Relaxed structures: P-3m1 PtSe2(0001) on C2/c Nb2O5(100)

9 cells of PtSe2(0001) on 4 of Nb2O5(100), with [2-1-10] along [001]; the film is strained by +0.5% and −0.9% in the plane and +0.4% along its normal. The learned potential PET-MAD placed the film on the substrate, for up to three pairs of terminations. DFT then relaxed up to 6 Å on each side of the interface, with the rest of the substrate held and the rest of the film rigid, and the same atoms of each slab alone.

The interface (48 Nb, 120 O, 27 Pt and 54 Se atoms), relaxed in r2SCAN+rVV10:
249
Lattice="0 11.0894 0 -9.7361 -5.5447 0 0 0 48" pbc="T T F"
O -9.595 -0.423 7.316
O -4.726 -0.423 7.316
O -5.008 2.349 7.313
O -0.14 2.349 7.313
O -9.595 5.122 7.316
O -4.726 5.122 7.316
O -5.008 7.894 7.313
O -0.14 7.894 7.313
O -7.405 -3.42 8.098
Nb -8.659 -2.005 8.113
Nb -3.791 -2.005 8.113
O -7.199 -0.649 8.095
O -2.331 -0.649 8.095
Nb -5.954 0.767 8.114
Nb -1.086 0.767 8.114
O -7.405 2.125 8.098
O -2.537 2.125 8.098
Nb -8.659 3.539 8.113
Nb -3.791 3.539 8.113
O -7.199 4.896 8.095
O -2.331 4.896 8.095
Nb -5.954 6.312 8.114
Nb -1.086 6.312 8.114
O -2.537 7.67 8.098
O -9.223 -1.904 9.905
O -4.355 -1.904 9.905
O -5.383 0.87 9.905
O -0.515 0.87 9.905
O -9.223 3.641 9.905
O -4.355 3.641 9.905
O -5.383 6.415 9.905
O -0.515 6.415 9.905
O -7.022 -2.768 11.241
O -7.583 0.005 11.241
O -2.716 0.005 11.241
O -7.022 2.777 11.241
O -2.154 2.777 11.241
O -7.583 5.55 11.241
O -2.716 5.55 11.241
O -2.154 8.322 11.241
Nb -8.552 -1.452 11.643
Nb -3.684 -1.452 11.643
Nb -6.051 1.32 11.642
Nb -1.183 1.32 11.642
Nb -8.552 4.093 11.643
Nb -3.684 4.093 11.643
Nb -6.051 6.865 11.642
Nb -1.183 6.865 11.642
O -9.384 -3.345 12.448
O -5.22 -0.573 12.448
O -9.384 2.2 12.448
O -4.516 2.2 12.448
O -5.22 4.972 12.448
O -0.352 4.972 12.448
O -4.516 7.744 12.448
O -0.352 10.517 12.448
O -7.654 -1.63 13.54
O -6.95 1.142 13.54
O -2.082 1.142 13.54
O -7.654 3.915 13.54
O -2.786 3.915 13.54
O -6.95 6.687 13.54
O -2.082 6.687 13.54
O -2.786 9.459 13.54
Nb -8.477 -3.512 14.355
Nb -6.127 -0.739 14.355
Nb -8.477 2.033 14.355
Nb -3.609 2.033 14.355
Nb -6.127 4.805 14.355
Nb -1.259 4.805 14.355
Nb -3.609 7.578 14.355
Nb -1.259 10.35 14.355
O -9.46 -4.973 14.737
O -5.144 -2.201 14.737
O -9.46 0.571 14.737
O -4.592 0.571 14.737
O -5.144 3.344 14.737
O -0.276 3.344 14.737
O -4.592 6.116 14.737
O -0.276 8.888 14.737
O -7.788 -3.045 16.077
O -6.816 -0.272 16.077
O -1.948 -0.272 16.077
O -7.788 2.5 16.077
O -2.92 2.5 16.077
O -6.816 5.272 16.077
O -1.948 5.272 16.077
O -2.92 8.045 16.077
O -9.46 -1.116 17.416
O -4.592 -1.116 17.416
O -5.144 1.657 17.416
O -0.276 1.657 17.416
O -9.46 4.429 17.416
O -4.592 4.429 17.416
O -5.144 7.201 17.416
O -0.276 7.201 17.416
Nb -8.477 -2.578 17.799
Nb -6.127 0.195 17.799
Nb -1.259 0.195 17.799
Nb -8.477 2.967 17.799
Nb -3.609 2.967 17.799
Nb -6.127 5.74 17.799
Nb -1.259 5.739 17.799
Nb -3.609 8.512 17.799
O -6.95 -1.687 18.614
O -7.654 1.086 18.614
O -2.786 1.086 18.614
O -6.95 3.858 18.614
O -2.082 3.858 18.614
O -7.654 6.63 18.614
O -2.786 6.63 18.614
O -2.082 9.403 18.614
O -9.383 -2.742 19.703
O -5.222 0.027 19.699
O -0.352 0.023 19.705
O -9.383 2.808 19.709
O -4.516 2.801 19.7
O -5.222 5.583 19.715
O -0.349 5.572 19.704
O -4.519 8.337 19.709
Nb -8.556 -4.625 20.511
Nb -6.054 -1.857 20.507
Nb -8.555 0.921 20.512
Nb -3.689 0.918 20.51
Nb -6.042 3.697 20.517
Nb -1.182 3.694 20.517
Nb -1.174 9.244 20.54
Nb -3.692 6.475 20.551
O -7.026 -3.323 20.918
O -7.579 -0.544 20.914
O -2.71 -0.542 20.907
O -7.015 2.231 20.909
O -2.157 2.229 20.903
O -7.588 4.997 20.915
O -2.714 5.003 20.902
O -2.155 7.776 20.906
O -9.296 -4.181 22.215
O -5.331 -1.411 22.207
O -9.235 1.392 22.223
O -4.357 1.38 22.229
O -5.346 4.152 22.233
O -0.532 4.16 22.246
O -4.285 6.899 22.314
O -0.557 9.678 22.291
O -7.474 -2.597 23.852
O -7.137 0.184 23.926
O -7.163 5.746 23.894
Nb -8.658 -4.032 23.983
Nb -5.962 -1.282 23.984
Nb -8.613 1.502 24.008
Nb -3.783 1.506 24.026
O -2.542 2.917 24.007
O -7.426 2.978 24.004
Nb -5.973 4.298 24.012
O -2.289 0.155 24.097
Nb -1.073 4.277 24.054
O -2.305 5.692 24.145
Nb -3.787 7.042 24.148
Nb -1.077 9.815 24.113
O -2.586 8.478 24.187
O -9.479 -0.142 24.748
O -5.142 -2.914 24.799
O -4.699 -0.148 24.752
O -5.054 2.622 24.79
O -0.147 2.664 24.831
O -9.511 5.407 24.837
O -0.153 8.146 24.804
O -4.735 5.401 24.88
Se -7.228 -1.997 27.446
Se -7.252 1.668 27.456
Se -3.941 3.513 27.546
Se -7.215 5.351 27.453
Se -3.938 7.211 27.52
Se -3.919 -0.157 27.574
Se -0.808 1.649 27.58
Se -0.795 5.353 27.561
Se -0.809 9.112 27.573
Pt -8.322 -3.873 28.773
Pt -5.074 -2.019 28.794
Pt -8.329 -0.176 28.793
Pt -5.078 1.676 28.822
Pt -8.328 3.527 28.787
Pt -5.072 5.366 28.802
Pt -1.838 -0.168 28.95
Pt -1.84 3.517 28.908
Pt -1.842 7.22 28.872
Se -9.372 -2.035 30.119
Se -6.182 -0.185 30.085
Se -9.391 1.677 30.116
Se -6.187 3.53 30.084
Se -9.355 5.381 30.132
Se -6.176 7.222 30.068
Se -2.97 1.687 30.199
Se -2.947 5.38 30.163
Se -2.962 9.046 30.179
Se -7.287 -2.028 32.863
Se -4.042 -0.179 32.863
Se -7.287 1.669 32.863
Se -0.796 1.669 32.863
Se -4.042 3.517 32.863
Se -7.287 5.365 32.863
Se -0.796 5.365 32.863
Se -4.042 7.214 32.863
Se -0.796 9.062 32.863
Pt -8.377 -3.875 34.171
Pt -5.132 -2.027 34.171
Pt -8.377 -0.179 34.171
Pt -1.886 -0.179 34.171
Pt -5.132 1.67 34.171
Pt -8.377 3.518 34.171
Pt -1.886 3.518 34.171
Pt -5.132 5.366 34.171
Pt -1.886 7.214 34.171
Se -9.466 -2.027 35.478
Se -6.221 -0.179 35.478
Se -9.466 1.669 35.478
Se -2.975 1.669 35.478
Se -6.221 3.518 35.478
Se -9.466 5.366 35.478
Se -2.975 5.366 35.478
Se -6.221 7.214 35.478
Se -2.975 9.062 35.478
Se -7.327 -2.032 38.186
Se -4.082 -0.184 38.186
Se -7.327 1.664 38.186
Se -0.836 1.664 38.186
Se -4.082 3.513 38.186
Se -7.327 5.361 38.186
Se -0.836 5.361 38.186
Se -4.082 7.209 38.186
Se -0.836 9.057 38.186
Pt -8.417 -3.88 39.477
Pt -5.171 -2.032 39.477
Pt -8.417 -0.183 39.477
Pt -1.926 -0.183 39.477
Pt -5.171 1.665 39.477
Pt -8.417 3.513 39.477
Pt -1.926 3.513 39.477
Pt -5.171 5.361 39.477
Pt -1.926 7.209 39.477
Se -9.508 -2.032 40.786
Se -6.262 -0.184 40.786
Se -9.508 1.664 40.786
Se -3.017 1.665 40.786
Se -6.262 3.513 40.786
Se -9.508 5.361 40.786
Se -3.017 5.361 40.786
Se -6.262 7.209 40.786
Se -3.017 9.057 40.786

The strained slab of P-3m1 PtSe2(0001) alone (27 Pt and 54 Se atoms), relaxed in r2SCAN+rVV10:
81
Lattice="0 11.0894 0 -9.7361 -5.5447 0 0 0 26.88" pbc="T T F"
Se -7.233 -2.023 6.821
Se -3.988 -0.175 6.822
Se -7.233 1.673 6.823
Se -0.742 1.672 6.824
Se -3.987 3.521 6.823
Se -7.233 5.368 6.822
Se -0.742 5.37 6.823
Se -3.987 7.217 6.823
Se -0.742 9.065 6.822
Pt -8.322 -3.872 8.136
Pt -5.078 -2.023 8.135
Pt -8.323 -0.176 8.135
Pt -1.832 -0.176 8.136
Pt -5.077 1.673 8.136
Pt -8.323 3.521 8.135
Pt -1.833 3.521 8.136
Pt -5.078 5.37 8.136
Pt -1.832 7.217 8.135
Se -9.415 -2.025 9.428
Se -6.169 -0.177 9.429
Se -9.414 1.671 9.427
Se -2.924 1.671 9.428
Se -6.169 3.52 9.427
Se -9.414 5.368 9.428
Se -2.924 5.368 9.428
Se -6.169 7.217 9.428
Se -2.924 9.064 9.427
Se -7.28 -2.019 12.135
Se -4.035 -0.171 12.135
Se -7.28 1.677 12.135
Se -0.79 1.677 12.135
Se -4.035 3.525 12.135
Se -7.28 5.374 12.135
Se -0.79 5.374 12.135
Se -4.035 7.222 12.135
Se -0.79 9.07 12.135
Pt -8.37 -3.867 13.443
Pt -5.125 -2.019 13.443
Pt -8.37 -0.17 13.443
Pt -1.879 -0.17 13.443
Pt -5.125 1.678 13.443
Pt -8.37 3.526 13.443
Pt -1.879 3.526 13.443
Pt -5.125 5.374 13.443
Pt -1.879 7.223 13.443
Se -9.459 -2.019 14.75
Se -6.214 -0.171 14.75
Se -9.459 1.678 14.75
Se -2.968 1.678 14.75
Se -6.214 3.526 14.75
Se -9.459 5.374 14.75
Se -2.968 5.374 14.75
Se -6.214 7.223 14.75
Se -2.968 9.071 14.75
Se -7.32 -2.024 17.458
Se -4.075 -0.175 17.458
Se -7.32 1.673 17.458
Se -0.83 1.673 17.458
Se -4.075 3.521 17.458
Se -7.32 5.369 17.458
Se -0.83 5.369 17.458
Se -4.075 7.217 17.458
Se -0.83 9.066 17.458
Pt -8.41 -3.872 18.75
Pt -5.165 -2.023 18.75
Pt -8.41 -0.175 18.75
Pt -1.919 -0.175 18.75
Pt -5.165 1.673 18.75
Pt -8.41 3.521 18.75
Pt -1.919 3.521 18.75
Pt -5.165 5.37 18.75
Pt -1.919 7.218 18.75
Se -9.501 -2.024 20.059
Se -6.255 -0.175 20.059
Se -9.501 1.673 20.059
Se -3.01 1.673 20.059
Se -6.255 3.521 20.059
Se -9.501 5.369 20.059
Se -3.01 5.369 20.059
Se -6.255 7.217 20.059
Se -3.01 9.066 20.059
